Relaxed crystal structures

K2CS3 (C2/c), relaxed in r2SCAN:
{"group": "C2/c", "cell": {"a": 6.566, "b": 12.072, "c": 8.494, "beta": 106.1}, "sites": [["K", "4a", 0, 0, 0], ["K", "4e", 0, 0.3273, 0.75], ["C", "4e", 0, 0.3316, 0.25], ["S", "4e", 0, 0.1896, 0.25], ["S", "8f", 0.1753, 0.4029, 0.1709]]}

K3Pd(CN)3 (P-62m), relaxed in r2SCAN:
{"group": "P-62m", "cell": {"a": 7.982, "c": 3.928}, "sites": [["K", "3f", 0.3464, 0, 0], ["Pd", "1b", 0, 0, 0.5], ["C", "3g", 0.746, 0, 0.5], ["N", "3g", 0.5985, 0, 0.5]]}

Cs3Ni(CN)3 (P-62m), relaxed in r2SCAN:
{"group": "P-62m", "cell": {"a": 8.359, "c": 4.317}, "sites": [["Cs", "3f", 0.3564, 0, 0], ["Ni", "1b", 0, 0, 0.5], ["C", "3g", 0.7814, 0, 0.5], ["N", "3g", 0.6396, 0, 0.5]]}

Sr3(CN2)NCl (P3m1), relaxed in r2SCAN:
{"group": "P3m1", "cell": {"a": 3.95, "c": 12.109}, "sites": [["N", "1a", 0, 0, 0], ["Sr", "1b", "1/3", "2/3", 0.123], ["N", "1c", "2/3", "1/3", 0.2522], ["C", "1c", "2/3", "1/3", 0.3516], ["N", "1c", "2/3", "1/3", 0.4558], ["Sr", "1a", 0, 0, 0.541], ["Cl", "1b", "1/3", "2/3", 0.7009], ["Sr", "1c", "2/3", "1/3", 0.903]]}

K2V(CN2)2N (Cmm2), relaxed in r2SCAN:
{"group": "Cmm2", "cell": {"a": 10.156, "b": 7.383, "c": 4.574}, "sites": [["V", "2a", 0, 0, 0.1], ["N", "2a", 0, 0, 0.4439], ["C", "4c", 0.25, 0.25, 1.0209], ["N", "8f", 0.1387, 0.188, 0.0101], ["K", "4d", 0.2764, 0, 0.5314]]}

Sr2N2(CN2) (C2/m), no spin, relaxed in r2SCAN:
{"group": "C2/m", "cell": {"a": 6.321, "b": 4.451, "c": 8.644, "beta": 108.62}, "sites": [["Sr", "4i", 0.7777, 0, 0.202], ["C", "2d", 0.5, 0, 0.5], ["N", "4i", 0.4692, 0, 0.3519], ["N", "4g", 0, 0.1397, 0]]}

K2CSe3 (C2/c), relaxed in r2SCAN:
{"group": "C2/c", "cell": {"a": 6.76, "b": 12.666, "c": 9.089, "beta": 108.95}, "sites": [["K", "4a", 0, 0, 0], ["K", "4e", 0, 0.3225, 0.75], ["C", "4e", 0, 0.3299, 0.25], ["Se", "4e", 0, 0.1833, 0.25], ["Se", "8f", 0.1708, 0.4043, 0.1623]]}

Cs3Pd(CN)3 (P-62m), relaxed in r2SCAN:
{"group": "P-62m", "cell": {"a": 8.546, "c": 4.395}, "sites": [["Cs", "3f", 0.3508, 0, 0], ["Pd", "1b", 0, 0, 0.5], ["C", "3g", 0.7625, 0, 0.5], ["N", "3g", 0.6245, 0, 0.5]]}
